Relaxed structures: Cmcm SnSe(010) on Pm-3m BaSnO3(100)

1 cell of SnSe(010) on 1 of BaSnO3(100), with [100] along [010]; the film is strained by −2.5% and −3.1% in the plane and +1.5% along its normal. The learned potential PET-MAD placed the film on the substrate, for up to three pairs of terminations. DFT then relaxed up to 6 Å on each side of the interface, with the rest of the substrate held and the rest of the film rigid, and the same atoms of each slab alone.

The interface (5 Ba, 15 O, 8 Se and 13 Sn atoms), relaxed in r2SCAN+rVV10:
41
Lattice="4.1233 0 0 0 4.1233 0 0 0 56" pbc="T T F"
O 2.059 2.06 7.064
Ba 0.001 4.122 7.188
O 0 2.06 9.124
Sn 2.061 2.059 9.103
O 2.062 4.122 9.125
O 2.061 2.062 11.174
Ba 4.121 4.12 11.203
O 2.062 0 13.237
O 0 2.062 13.237
Sn 2.062 2.062 13.237
Ba 0 0 15.299
O 2.062 2.062 15.299
O 2.062 0 17.36
O 0 2.062 17.36
Sn 2.062 2.062 17.36
Ba 0 0 19.422
O 2.062 2.062 19.422
O 0.003 2.061 21.482
Sn 2.065 2.06 21.479
O 2.067 4.121 21.482
O 2.066 2.057 23.535
Ba 0.006 4.119 23.559
O 0.011 2.069 25.588
Sn 2.067 2.056 25.575
O 2.097 4.12 25.592
Sn 4.1 4.089 27.794
Se 2.128 2.054 28.315
Se 4.073 4.111 30.695
Sn 1.742 2.047 31.136
Sn 2.229 4.066 33.944
Se 0.171 2.009 34.281
Se 2.227 4.068 36.683
Sn 0.161 2.001 37.019
Sn 0.168 4.066 39.901
Se 2.233 2.009 40.237
Se 0.166 4.068 42.639
Sn 2.223 2.001 42.975
Sn 2.189 4.051 45.897
Se 0.157 2.009 46.242
Se 2.215 4.067 48.619
Sn 0.146 1.999 48.968

The strained slab of Cmcm SnSe(010) alone (8 Se and 8 Sn atoms), relaxed in r2SCAN+rVV10:
16
Lattice="4.1233 0 0 0 4.1233 0 0 0 34.56" pbc="T T F"
Sn 0.282 4.086 6.719
Se 2.356 1.961 7.229
Se 0.3 4.034 9.422
Sn 2.386 1.995 9.938
Sn 2.346 3.986 12.769
Se 0.288 1.929 13.105
Se 2.344 3.987 15.508
Sn 0.278 1.92 15.843
Sn 0.284 3.986 18.725
Se 2.349 1.929 19.062
Se 0.282 3.987 21.464
Sn 2.339 1.92 21.8
Sn 2.306 3.971 24.721
Se 0.274 1.929 25.067
Se 2.332 3.987 27.443
Sn 0.262 1.918 27.792

The interface (5 Ba, 15 O, 8 Se and 13 Sn atoms), relaxed in r2SCAN+rVV10:
41
Lattice="4.1233 0 0 0 4.1233 0 0 0 56" pbc="T T F"
Sn 2.06 2.06 6.913
O 4.122 2.059 6.895
O 2.064 4.122 6.895
O 2.062 2.061 8.94
Ba 4.122 4.12 8.886
O 0.001 2.061 10.996
Sn 2.062 2.06 11.001
O 2.064 4.122 10.996
Ba 0 0 13.056
O 2.062 2.062 13.056
O 2.062 0 15.118
O 0 2.062 15.118
Sn 2.062 2.062 15.118
Ba 0 0 17.179
O 2.062 2.062 17.179
O 2.062 0 19.241
O 0 2.062 19.241
Sn 2.062 2.062 19.241
Ba 4.118 0 21.283
O 2.054 2.062 21.298
O 2.053 0 23.347
O 4.111 2.062 23.344
Sn 2.053 2.062 23.372
Ba 0.018 0.001 25.296
O 2.021 2.061 25.422
Sn 2.557 2.079 28.106
Se 0.751 0.024 28.56
Se 2.774 2.088 30.913
Sn 0.538 0.022 31.33
Sn 0.725 2.084 34.145
Se 2.79 0.027 34.482
Se 0.722 2.086 36.884
Sn 2.779 0.018 37.219
Sn 2.786 2.084 40.102
Se 0.728 0.027 40.438
Se 2.784 2.086 42.84
Sn 0.718 0.018 43.176
Sn 0.684 2.069 46.098
Se 2.775 0.027 46.443
Se 0.71 2.085 48.819
Sn 2.764 0.017 49.168
